Relaxed surfaces of TaVO5 (Pnma)

Miller indices refer to the conventional cell with roughly a = 11.9 Å, b = 5.5 Å, c = 6.9 Å. A slab's termination, or an adsorbate's site, needn't be the most stable one. Unless it was free, the lattice is the bulk crystal's, which may come from another functional.

A (100) slab (20 O, 4 Ta and 4 V atoms), relaxed in r2SCAN+U:
28
Lattice="5.5512 0 0 0 6.9751 0 0 0 27.8778" pbc="T T F"
O 1.405 0.059 7.616
V 1.307 6.624 9.129
O 5.418 5.624 9.384
O 2.756 5.75 9.618
O 1.301 1.101 10.153
Ta 4.14 4.795 10.556
O 2.87 3.354 10.774
O 0.009 3.505 10.93
Ta 1.403 2.405 11.53
O 4.178 5.784 12.122
O 0.031 1.217 12.578
O 2.813 1.234 12.562
V 4.192 0.382 12.999
O 1.435 3.522 13.241
O 4.209 0.029 14.65
V 1.419 3.865 14.898
O 0.05 4.731 15.343
O 2.821 4.679 15.324
O 1.388 2.291 15.767
Ta 4.18 5.892 16.369
O 2.773 0.006 16.954
O 0.083 6.853 17.13
Ta 1.365 1.309 17.339
O 4.084 4.596 17.752
O 0 2.278 18.286
O 2.661 2.132 18.494
V 4.09 3.138 18.768
O 4.171 3.541 20.284

A (100) slab with H added as an adsorbate (1 H, 20 O, 4 Ta and 4 V atoms, net moment 1 μB), relaxed in r2SCAN+U with the first 8 atoms held:
29
Lattice="5.5512 0 0 0 6.9751 0 0 0 27.8778" pbc="T T F"
O 1.399 0.055 6.349
V 1.322 6.618 7.863
O 5.391 5.701 8.158
O 2.733 5.66 8.297
O 1.322 1.096 8.889
Ta 4.134 4.799 9.299
O 2.855 3.37 9.603
O 5.54 3.487 9.597
Ta 1.369 2.401 10.267
O 4.146 5.783 10.866
O 2.744 1.21 11.32
O 5.511 1.236 11.299
V 4.139 0.382 11.74
O 1.362 3.506 11.988
O 4.162 0.042 13.396
V 1.395 3.873 13.637
O 2.814 4.686 14.034
O 0.046 4.759 14.082
O 1.372 2.318 14.545
Ta 4.14 5.892 15.102
O 0.023 6.909 15.837
O 2.716 6.932 15.754
Ta 1.341 1.312 16.099
O 4.123 4.576 16.464
O 0.038 2.256 17.132
O 2.704 2.098 17.249
V 4.086 3.146 17.531
O 4.171 3.731 19.211
H 5.034 3.931 19.594

A (100) slab with H added as an adsorbate (1 H, 20 O, 4 Ta and 4 V atoms, net moment 1 μB), relaxed in r2SCAN+U with the first 8 atoms held:
29
Lattice="5.5512 0 0 0 6.9751 0 0 0 27.8778" pbc="T T F"
O 1.399 0.055 6.349
V 1.322 6.618 7.863
O 5.391 5.701 8.158
O 2.733 5.66 8.297
O 1.322 1.096 8.889
Ta 4.134 4.799 9.299
O 2.855 3.37 9.603
O 5.54 3.487 9.597
Ta 1.369 2.395 10.264
O 4.137 5.782 10.865
O 2.736 1.224 11.332
O 5.511 1.237 11.281
V 4.139 0.388 11.736
O 1.328 3.501 12.005
O 4.189 0.056 13.381
V 1.476 3.897 13.634
O 2.962 4.613 13.914
O 0.221 4.914 14.138
O 1.368 2.376 14.598
Ta 4.211 5.84 15.088
O 2.6 6.813 15.594
O 5.415 0.084 15.936
Ta 1.416 1.222 16.052
O 4.159 4.527 16.38
O 2.686 1.924 17.256
O 0.19 2.287 17.398
V 3.984 3.168 17.665
H 0.762 2.609 18.105
O 4.119 3.684 19.152

A (100) slab with H added as an adsorbate (1 H, 20 O, 4 Ta and 4 V atoms, net moment 1 μB), relaxed in r2SCAN+U with the first 8 atoms held:
29
Lattice="5.5512 0 0 0 6.9751 0 0 0 27.8778" pbc="T T F"
O 1.399 0.055 6.349
V 1.322 6.618 7.863
O 5.391 5.701 8.158
O 2.733 5.66 8.297
O 1.322 1.096 8.889
Ta 4.134 4.799 9.299
O 2.855 3.37 9.603
O 5.54 3.487 9.597
Ta 1.369 2.394 10.264
O 4.163 5.786 10.862
O 2.745 1.208 11.292
O 5.523 1.266 11.335
V 4.139 0.39 11.737
O 1.441 3.525 11.995
O 4.092 0.061 13.381
V 1.334 3.899 13.629
O 5.434 4.685 13.944
O 2.633 4.853 14.139
O 1.402 2.364 14.564
Ta 4.151 5.843 15.096
O 0.174 6.883 15.573
O 2.918 0.084 15.929
Ta 1.393 1.242 16.044
O 4.231 4.565 16.419
O 0.167 2.002 17.276
O 2.642 2.331 17.363
V 4.376 3.191 17.685
H 2.046 2.65 18.053
O 4.233 3.747 19.158

A (100) slab with H added as an adsorbate (1 H, 20 O, 4 Ta and 4 V atoms, net moment 1 μB), relaxed in r2SCAN+U with the first 8 atoms held:
29
Lattice="5.5512 0 0 0 6.9751 0 0 0 27.8778" pbc="T T F"
O 1.399 0.055 6.349
V 1.322 6.618 7.863
O 5.391 5.701 8.158
O 2.733 5.66 8.297
O 1.322 1.096 8.889
Ta 4.134 4.799 9.299
O 2.855 3.37 9.603
O 5.54 3.487 9.597
Ta 1.368 2.416 10.277
O 4.169 5.761 10.881
O 2.748 1.156 11.292
O 5.496 1.217 11.305
V 4.134 0.359 11.739
O 1.407 3.434 11.994
O 4.113 6.961 13.425
V 1.402 3.729 13.691
O 2.834 4.562 14.315
O 5.544 4.599 14.297
O 1.44 2.049 14.443
Ta 4.173 5.801 14.983
O 0.027 6.884 15.8
O 2.77 6.772 15.924
Ta 1.442 1.157 16.039
O 4.297 4.718 16.895
O 2.888 2.184 16.989
O 0.236 2.158 17.23
V 4.283 2.975 17.597
H 4.197 5.377 17.591
O 4.149 3.141 19.156

A (100) slab with H added as an adsorbate (1 H, 20 O, 4 Ta and 4 V atoms, net moment 1 μB), relaxed in r2SCAN+U with the first 8 atoms held:
29
Lattice="5.5512 0 0 0 6.9751 0 0 0 27.8778" pbc="T T F"
O 1.399 0.055 6.349
V 1.322 6.618 7.863
O 5.391 5.701 8.158
O 2.733 5.66 8.297
O 1.322 1.096 8.889
Ta 4.134 4.799 9.299
O 2.855 3.37 9.603
O 5.54 3.487 9.597
Ta 1.369 2.41 10.274
O 4.164 5.787 10.86
O 2.76 1.201 11.302
O 5.521 1.232 11.338
V 4.138 0.374 11.739
O 1.425 3.512 11.979
O 4.082 6.926 13.389
V 1.484 3.737 13.667
O 2.857 4.564 14.119
O 0.063 4.552 14.201
O 1.509 2.144 14.4
Ta 4.349 5.853 15.043
O 0.128 0.008 15.556
O 2.836 6.647 15.929
Ta 1.731 1.241 16.055
O 3.183 2.223 16.658
O 4.482 4.697 16.767
O 0.565 1.897 17.372
H 4.165 5.243 17.498
V 4.598 2.903 17.635
O 4.157 3.258 19.109

A (100) slab with H added as an adsorbate (1 H, 20 O, 4 Ta and 4 V atoms, net moment 1 μB), relaxed in r2SCAN+U with the first 8 atoms held:
29
Lattice="5.5512 0 0 0 6.9751 0 0 0 27.8778" pbc="T T F"
O 1.399 0.055 6.349
V 1.322 6.618 7.863
O 5.391 5.701 8.158
O 2.733 5.66 8.297
O 1.322 1.096 8.889
Ta 4.134 4.799 9.299
O 2.855 3.37 9.603
O 5.54 3.487 9.597
Ta 1.369 2.411 10.271
O 4.167 5.767 10.882
O 2.754 1.17 11.293
O 5.507 1.228 11.319
V 4.138 0.368 11.748
O 1.416 3.466 11.976
O 4.108 0.043 13.432
V 1.321 3.834 13.645
O 2.801 4.657 14.234
O 5.547 4.778 14.216
O 1.322 2.205 14.538
Ta 4.071 5.829 15.023
O 5.485 0.01 15.866
O 2.689 6.911 15.857
Ta 1.324 1.232 16.068
O 4.188 4.57 16.636
O 2.821 2.25 17.125
O 0.139 2.323 17.294
V 4.194 3.143 17.535
O 4.101 3.519 19.263
H 3.289 3.903 19.612

A (100) slab with H added as an adsorbate (1 H, 20 O, 4 Ta and 4 V atoms, net moment 1 μB), relaxed in r2SCAN+U with the first 8 atoms held:
29
Lattice="5.5512 0 0 0 6.9751 0 0 0 27.8778" pbc="T T F"
O 1.399 0.055 6.349
V 1.322 6.618 7.863
O 5.391 5.701 8.158
O 2.733 5.66 8.297
O 1.322 1.096 8.889
Ta 4.134 4.799 9.299
O 2.855 3.37 9.603
O 5.54 3.487 9.597
Ta 1.369 2.406 10.269
O 4.155 5.763 10.883
O 2.744 1.174 11.305
O 5.501 1.217 11.281
V 4.139 0.37 11.742
O 1.359 3.444 11.993
O 4.165 0.063 13.422
V 1.41 3.864 13.645
O 2.941 4.615 14.115
O 0.146 4.9 14.31
O 1.231 2.259 14.568
Ta 4.155 5.818 15.013
O 2.57 6.856 15.661
O 5.346 0.118 15.987
Ta 1.337 1.194 16.037
O 4.08 4.594 16.596
O 2.688 2.129 17.174
O 0.155 2.35 17.49
V 4.003 3.197 17.59
H 0.759 2.689 18.164
O 3.833 3.657 19.09

A (100) slab with H added as an adsorbate (1 H, 20 O, 4 Ta and 4 V atoms, net moment 1 μB), relaxed in r2SCAN+U with the first 8 atoms held:
29
Lattice="5.5512 0 0 0 6.9751 0 0 0 27.8778" pbc="T T F"
O 1.399 0.055 6.349
V 1.322 6.618 7.863
O 5.391 5.701 8.158
O 2.733 5.66 8.297
O 1.322 1.096 8.889
Ta 4.134 4.799 9.299
O 2.855 3.37 9.603
O 5.54 3.487 9.597
Ta 1.374 2.4 10.266
O 4.167 5.789 10.861
O 2.722 1.19 11.329
O 5.492 1.272 11.308
V 4.134 0.386 11.742
O 1.405 3.532 11.974
O 4.152 0.03 13.393
V 1.43 3.876 13.626
O 2.843 4.669 14.049
O 0.077 4.765 14.079
O 1.412 2.296 14.491
Ta 4.194 5.879 15.108
O 0.003 0.027 15.783
O 2.7 6.846 15.783
Ta 1.439 1.31 16.056
O 4.268 4.578 16.478
O 2.811 2.2 17.058
O 0.187 2.224 17.236
V 4.255 3.12 17.524
O 4.031 3.617 19.215
H 3.291 4.188 19.455

A (100) slab (20 O, 4 Ta and 4 V atoms), relaxed in r2SCAN+U with the first 8 atoms held:
28
Lattice="5.5512 0 0 0 6.9751 0 0 0 27.8778" pbc="T T F"
O 1.399 0.055 6.349
V 1.322 6.618 7.863
O 5.391 5.701 8.158
O 2.733 5.66 8.297
O 1.322 1.096 8.889
Ta 4.134 4.799 9.299
O 2.855 3.37 9.603
O 5.54 3.487 9.597
Ta 1.374 2.401 10.266
O 4.167 5.786 10.862
O 2.721 1.186 11.325
O 5.49 1.269 11.303
V 4.134 0.384 11.74
O 1.403 3.518 11.981
O 4.154 0.031 13.391
V 1.426 3.87 13.633
O 2.845 4.666 14.046
O 0.076 4.762 14.07
O 1.387 2.297 14.51
Ta 4.181 5.886 15.106
O 0.014 0.001 15.775
O 2.699 6.85 15.769
Ta 1.422 1.309 16.073
O 4.245 4.582 16.482
O 2.839 2.165 17.061
O 0.181 2.217 17.223
V 4.241 3.127 17.507
O 4.15 3.539 19.02
